Relaxed point defects in MgSn2O3 (Pnma)

Each is one defect in a periodic cell, named by the atoms that it adds and removes. Nearby atoms may have rearranged, and its site needn't be the most stable one. Unless it was free, the lattice is the bulk crystal's, which may come from another functional.

One Sn vacancy (Mg16O48Sn31, net moment 0.8 μB), relaxed in r2SCAN:
95
Lattice="6.2958 -7.2416 0 6.2958 7.2416 0 12.5916 0 16.4862" pbc="T T T"
Sn 7.817 -4.532 0.071
Sn 1.522 -0.899 0.071
Sn 7.709 -0.917 0.056
Sn 7.709 2.728 0.056
O 6.825 0.905 0.79
O 6.889 -6.336 0.858
O 6.873 -2.751 0.853
O 6.873 4.561 0.853
O 8.339 -4.53 2.24
O 8.299 -0.9 2.223
O 8.299 2.71 2.223
O 8.339 6.341 2.24
Sn 10.351 -4.53 2.746
Sn 4.055 -0.901 2.746
Mg 7.638 0.905 2.749
Mg 7.697 -6.336 2.789
Mg 7.689 -2.722 2.781
Sn 10.318 -0.899 2.751
Sn 10.318 2.709 2.751
Mg 7.689 4.533 2.781
O 9.714 -6.336 3.829
O 9.703 -2.713 3.826
O 9.683 0.905 3.834
O 9.703 4.524 3.826
O 6.548 -2.716 4.413
O 12.844 -2.716 4.413
O 6.533 0.905 4.408
O 12.847 0.905 4.417
Mg 10.815 -6.336 5.483
Mg 10.814 -2.712 5.477
Sn 7.174 -0.905 5.484
Sn 13.474 -0.903 5.496
Mg 10.809 0.905 5.472
Sn 7.174 2.716 5.484
Sn 13.474 2.714 5.496
Mg 10.814 4.523 5.477
O 11.457 -4.523 6.024
O 11.458 -0.902 6.018
O 11.458 2.713 6.018
O 11.457 6.333 6.024
O 9.983 -2.709 7.408
O 9.965 0.905 7.393
O 16.28 0.905 7.404
O 9.983 4.519 7.408
Sn 10.884 -4.525 8.191
Sn 10.881 -0.898 8.185
Sn 17.18 -0.907 8.191
Sn 10.881 2.708 8.185
Sn 14.254 -2.709 8.325
Sn 7.951 0.905 8.321
Sn 14.263 0.905 8.338
Sn 14.254 4.519 8.325
O 15.166 -4.535 9.087
O 8.87 -0.896 9.087
O 15.18 -0.906 9.078
O 15.18 2.716 9.078
O 13.686 -2.71 10.42
O 13.686 4.521 10.42
O 13.673 -6.336 10.475
O 13.744 0.905 10.483
Mg 14.316 -4.517 11.022
Sn 11.665 -2.711 10.986
Sn 17.961 -2.72 10.986
Sn 11.735 0.905 11.021
Mg 14.316 6.327 11.022
Mg 14.382 -0.919 11.082
Sn 17.969 0.905 11.086
Mg 14.382 2.729 11.082
O 18.625 -0.959 12.062
O 12.353 -0.911 12.092
O 12.353 2.721 12.092
O 18.625 2.769 12.062
O 15.656 -1.38 12.464
O 15.656 3.19 12.464
O 15.463 -4.588 12.655
O 15.463 6.399 12.655
Mg 17.326 -0.929 13.628
Mg 17.326 2.74 13.628
Mg 17.563 -4.54 13.744
Sn 14.873 -2.764 13.716
Sn 14.873 4.575 13.716
Mg 17.563 6.351 13.744
Sn 21.166 0.905 13.765
O 17.081 0.905 14.207
O 16.892 -6.336 14.294
O 16.869 -2.792 14.365
O 16.869 4.602 14.365
O 18.403 -4.568 15.659
O 18.322 -0.987 15.699
O 18.322 2.797 15.699
O 18.403 6.378 15.659
Sn 17.384 0.905 16.226
Sn 17.44 -2.761 16.436
Sn 23.771 0.905 16.442
Sn 17.44 4.571 16.436
